Relaxed structures: P63/mmc Nb4AlC3(0001) on R-3m Bi(0001)

9 cells of Nb4AlC3(0001) on 4 of Bi(0001), with [1-210] along [1-210]; the film is strained by −3.8% and −3.8% in the plane and +3.1% along its normal. The learned potential PET-MAD placed the film on the substrate, for up to three pairs of terminations. DFT then relaxed up to 6 Å on each side of the interface, with the rest of the substrate held and the rest of the film rigid, and the same atoms of each slab alone.

The interface (9 Al, 24 Bi, 27 C and 36 Nb atoms), relaxed in r2SCAN+rVV10:
96
Lattice="9.0474 0 0 -4.5237 7.8353 0 0 0 35.84" pbc="T T F"
Bi -0.006 2.616 6.738
Bi 4.518 2.616 6.738
Bi -2.268 6.534 6.738
Bi 2.256 6.534 6.738
Bi 4.516 0.007 8.338
Bi 9.04 0.007 8.338
Bi 2.254 3.924 8.338
Bi 6.778 3.924 8.338
Bi 2.259 1.305 10.885
Bi 6.783 1.305 10.885
Bi -0.003 5.223 10.885
Bi 4.521 5.223 10.885
Bi -0.041 2.609 12.517
Bi -2.324 6.563 12.535
Bi 2.241 6.564 12.52
Bi 4.458 2.649 12.578
Bi 4.573 0.013 14.732
Bi 6.802 3.858 14.745
Bi -4.488 7.81 14.696
Bi 2.304 3.887 14.807
Bi 2.326 1.3 16.425
Bi 6.732 1.324 16.441
Bi 4.557 5.164 16.421
Bi -0.073 5.27 16.493
Nb 4.534 0.834 19.005
Nb 3.034 3.446 19.006
Nb 6.047 3.452 19.005
Nb 1.53 0.839 19.092
Nb 7.554 0.836 19.096
Nb 0.022 3.453 19.057
Nb -1.498 6.062 19.061
Nb 1.521 6.051 19.058
Nb 4.54 6.051 19.093
C 1.531 2.587 20.239
C 4.539 2.577 20.203
C 7.548 2.588 20.236
C 0.014 5.189 20.242
C 3.027 5.176 20.24
C 6.05 5.176 20.247
C -1.481 7.804 20.245
C 1.51 7.801 20.236
C 4.541 7.8 20.264
Nb 0.013 1.71 21.59
Nb 3.032 1.71 21.57
Nb 6.043 1.708 21.568
Nb -1.493 4.317 21.582
Nb 1.523 4.319 21.582
Nb 4.537 4.316 21.57
Nb -3.003 6.932 21.591
Nb 0.016 6.93 21.581
Nb 3.027 6.93 21.59
C 4.538 0.838 22.948
C 3.03 3.448 22.95
C 6.045 3.447 22.948
C 1.526 0.841 22.952
C 7.548 0.839 22.952
C 0.013 3.453 22.956
C -1.492 6.059 22.955
C 1.517 6.058 22.956
C 4.536 6.054 22.953
Nb 1.522 2.577 24.306
Nb 4.538 2.577 24.306
Nb 7.553 2.577 24.306
Nb 0.014 5.189 24.306
Nb 3.03 5.189 24.306
Nb 6.046 5.189 24.306
Nb -1.494 7.8 24.306
Nb 1.522 7.8 24.306
Nb 4.538 7.8 24.306
C 0.016 1.707 25.637
C 3.032 1.707 25.637
C 6.048 1.707 25.637
C -1.492 4.319 25.637
C 1.524 4.319 25.637
C 4.54 4.319 25.637
C -3 6.931 25.637
C 0.016 6.931 25.637
C 3.032 6.931 25.637
Nb 1.524 0.838 26.875
Nb 4.539 0.838 26.875
Nb 7.555 0.838 26.875
Nb 0.016 3.45 26.875
Nb 3.031 3.45 26.875
Nb 6.047 3.45 26.875
Nb -1.492 6.062 26.875
Nb 1.524 6.062 26.875
Nb 4.539 6.062 26.875
Al -1.487 2.578 29.139
Al 1.529 2.578 29.139
Al 4.545 2.578 29.139
Al -2.994 5.19 29.139
Al 0.021 5.19 29.139
Al 3.037 5.19 29.139
Al -4.502 7.802 29.139
Al -1.487 7.802 29.139
Al 1.529 7.802 29.139

The strained slab of P63/mmc Nb4AlC3(0001) alone (9 Al, 27 C and 36 Nb atoms), relaxed in r2SCAN+rVV10:
72
Lattice="9.0474 0 0 -4.5237 7.8353 0 0 0 24" pbc="T T F"
Nb 1.491 0.858 6.974
Nb 4.507 0.858 6.974
Nb 7.522 0.858 6.974
Nb -0.017 3.47 6.974
Nb 2.999 3.47 6.974
Nb 6.014 3.47 6.974
Nb -1.525 6.082 6.974
Nb 1.491 6.082 6.974
Nb 4.507 6.082 6.974
C 1.493 2.598 8.148
C 4.509 2.598 8.148
C 7.525 2.598 8.148
C -0.014 5.209 8.148
C 3.001 5.209 8.148
C 6.017 5.209 8.148
C -1.522 7.821 8.148
C 1.494 7.821 8.148
C 4.509 7.821 8.148
Nb -0.016 1.728 9.498
Nb 3 1.728 9.498
Nb 6.016 1.728 9.498
Nb -1.524 4.34 9.498
Nb 1.492 4.34 9.498
Nb 4.508 4.34 9.498
Nb -3.032 6.952 9.498
Nb -0.016 6.952 9.498
Nb 3 6.952 9.498
C 1.492 0.857 10.869
C 4.508 0.857 10.869
C 7.523 0.857 10.869
C -0.016 3.469 10.869
C 3 3.469 10.869
C 6.015 3.469 10.869
C -1.524 6.081 10.869
C 1.492 6.081 10.869
C 4.508 6.081 10.869
Nb 1.494 2.597 12.223
Nb 4.51 2.597 12.223
Nb 7.525 2.597 12.223
Nb -0.014 5.208 12.223
Nb 3.002 5.208 12.223
Nb 6.017 5.208 12.223
Nb -1.522 7.82 12.223
Nb 1.494 7.82 12.223
Nb 4.51 7.82 12.223
C -0.012 1.727 13.553
C 3.004 1.727 13.553
C 6.019 1.727 13.553
C -1.52 4.339 13.553
C 1.496 4.339 13.553
C 4.511 4.339 13.553
C -3.028 6.951 13.553
C -0.012 6.951 13.553
C 3.004 6.951 13.553
Nb 1.495 0.858 14.791
Nb 4.511 0.858 14.791
Nb 7.527 0.858 14.791
Nb -0.012 3.47 14.791
Nb 3.003 3.47 14.791
Nb 6.019 3.47 14.791
Nb -1.52 6.082 14.791
Nb 1.495 6.082 14.791
Nb 4.511 6.082 14.791
Al 1.501 2.598 17.055
Al 4.517 2.598 17.055
Al 7.533 2.598 17.055
Al -0.007 5.21 17.055
Al 3.009 5.21 17.055
Al 6.025 5.21 17.055
Al -1.515 7.822 17.055
Al 1.501 7.822 17.055
Al 4.517 7.822 17.055

The interface (9 Al, 24 Bi, 27 C and 36 Nb atoms), relaxed in r2SCAN+rVV10:
96
Lattice="9.0474 0 0 -4.5237 7.8353 0 0 0 35.84" pbc="T T F"
Bi -0.006 2.616 6.756
Bi 4.518 2.616 6.756
Bi -2.268 6.534 6.756
Bi 2.256 6.534 6.756
Bi 4.516 0.007 8.356
Bi 9.04 0.007 8.356
Bi 2.254 3.924 8.356
Bi 6.778 3.924 8.356
Bi 2.259 1.305 10.903
Bi 6.783 1.305 10.903
Bi -0.003 5.223 10.903
Bi 4.521 5.223 10.903
Bi 2.218 6.557 12.493
Bi -0.025 2.632 12.552
Bi 4.456 2.638 12.584
Bi -2.291 6.538 12.626
Bi 4.567 0.021 14.695
Bi 2.306 4.002 14.717
Bi -4.495 7.811 14.681
Bi 6.834 3.782 15.003
Bi 2.254 1.366 16.214
Bi -0.044 5.287 16.549
Bi 4.591 5.259 16.514
Bi 6.807 1.081 16.717
Al 2.284 1.553 19.049
Al -2.237 4.217 19.046
Al -3.754 6.785 19.041
Al -0.72 6.778 19.042
Al 2.278 6.828 19.002
Al -0.71 1.597 19.063
Al 5.293 1.602 19.066
Al 0.796 4.189 19.059
Al 3.779 4.183 19.063
Nb 0.78 0.709 21.303
Nb 3.793 0.709 21.3
Nb 6.811 0.715 21.326
Nb -0.729 3.328 21.312
Nb 2.287 3.316 21.303
Nb 5.303 3.33 21.313
Nb -2.238 5.937 21.316
Nb 0.779 5.934 21.313
Nb 3.794 5.935 21.307
C 0.776 2.452 22.547
C 3.796 2.451 22.546
C 6.81 2.458 22.549
C -0.73 5.068 22.549
C 2.285 5.063 22.545
C -2.237 7.677 22.548
C 0.774 7.678 22.548
C 3.795 7.677 22.547
C 5.302 5.067 22.55
Nb -0.726 1.581 23.874
Nb 2.29 1.58 23.868
Nb 5.306 1.582 23.872
Nb -2.233 4.193 23.876
Nb 0.782 4.193 23.873
Nb 3.797 4.194 23.869
Nb -3.743 6.805 23.872
Nb -0.725 6.806 23.873
Nb 2.288 6.805 23.875
C 0.78 0.712 25.238
C 3.796 0.712 25.238
C 6.812 0.712 25.238
C -0.728 3.324 25.238
C 2.288 3.324 25.238
C 5.304 3.324 25.238
C -2.235 5.935 25.238
C 0.78 5.935 25.238
C 3.796 5.935 25.238
Nb 0.781 2.456 26.573
Nb 3.796 2.456 26.573
Nb 6.812 2.456 26.573
Nb -0.727 5.067 26.573
Nb 2.289 5.067 26.573
Nb 5.304 5.067 26.573
Nb -2.235 7.679 26.573
Nb 0.781 7.679 26.573
Nb 3.796 7.679 26.573
C -0.728 1.582 27.986
C 2.288 1.582 27.986
C 5.304 1.582 27.986
C -2.236 4.194 27.986
C 0.78 4.194 27.986
C 3.796 4.194 27.986
C -3.744 6.806 27.986
C -0.728 6.806 27.986
C 2.288 6.806 27.986
Nb 0.781 0.714 29.132
Nb 3.797 0.714 29.132
Nb 6.813 0.714 29.132
Nb -0.727 3.325 29.132
Nb 2.289 3.325 29.132
Nb 5.305 3.325 29.132
Nb -2.235 5.937 29.132
Nb 0.781 5.937 29.132
Nb 3.797 5.937 29.132

The strained slab of P63/mmc Nb4AlC3(0001) alone (9 Al, 27 C and 36 Nb atoms), relaxed in r2SCAN+rVV10:
72
Lattice="9.0474 0 0 -4.5237 7.8353 0 0 0 24" pbc="T T F"
Al -0.718 1.59 6.938
Al 2.298 1.59 6.938
Al 5.313 1.59 6.938
Al -2.226 4.202 6.938
Al 0.79 4.202 6.938
Al 3.806 4.202 6.938
Al -3.734 6.814 6.938
Al -0.718 6.814 6.938
Al 2.298 6.814 6.938
Nb 0.785 0.723 9.23
Nb 3.8 0.723 9.23
Nb 6.816 0.723 9.23
Nb -0.723 3.334 9.23
Nb 2.293 3.334 9.23
Nb 5.308 3.334 9.23
Nb -2.231 5.946 9.23
Nb 0.785 5.946 9.23
Nb 3.801 5.946 9.23
C 0.783 2.465 10.472
C 3.798 2.465 10.472
C 6.814 2.465 10.472
C -0.725 5.077 10.472
C 2.291 5.077 10.472
C 5.306 5.077 10.472
C -2.233 7.688 10.472
C 0.783 7.688 10.472
C 3.798 7.688 10.472
Nb -0.728 1.596 11.799
Nb 2.288 1.596 11.799
Nb 5.304 1.596 11.799
Nb -2.236 4.207 11.799
Nb 0.78 4.207 11.799
Nb 3.796 4.207 11.799
Nb -3.744 6.819 11.799
Nb -0.728 6.819 11.799
Nb 2.288 6.819 11.799
C 0.784 0.723 13.161
C 3.8 0.723 13.161
C 6.816 0.723 13.161
C -0.724 3.335 13.161
C 2.292 3.335 13.161
C 5.308 3.335 13.161
C -2.232 5.946 13.161
C 0.784 5.946 13.161
C 3.8 5.946 13.161
Nb 0.784 2.467 14.497
Nb 3.8 2.467 14.497
Nb 6.816 2.467 14.497
Nb -0.724 5.079 14.497
Nb 2.292 5.079 14.497
Nb 5.308 5.079 14.497
Nb -2.231 7.69 14.497
Nb 0.784 7.69 14.497
Nb 3.8 7.69 14.497
C -0.724 1.593 15.91
C 2.292 1.593 15.91
C 5.307 1.593 15.91
C -2.232 4.205 15.91
C 0.784 4.205 15.91
C 3.799 4.205 15.91
C -3.74 6.817 15.91
C -0.724 6.817 15.91
C 2.292 6.817 15.91
Nb 0.785 0.725 17.055
Nb 3.8 0.725 17.055
Nb 6.816 0.725 17.055
Nb -0.723 3.337 17.055
Nb 2.293 3.337 17.055
Nb 5.308 3.337 17.055
Nb -2.231 5.948 17.055
Nb 0.785 5.948 17.055
Nb 3.8 5.948 17.055
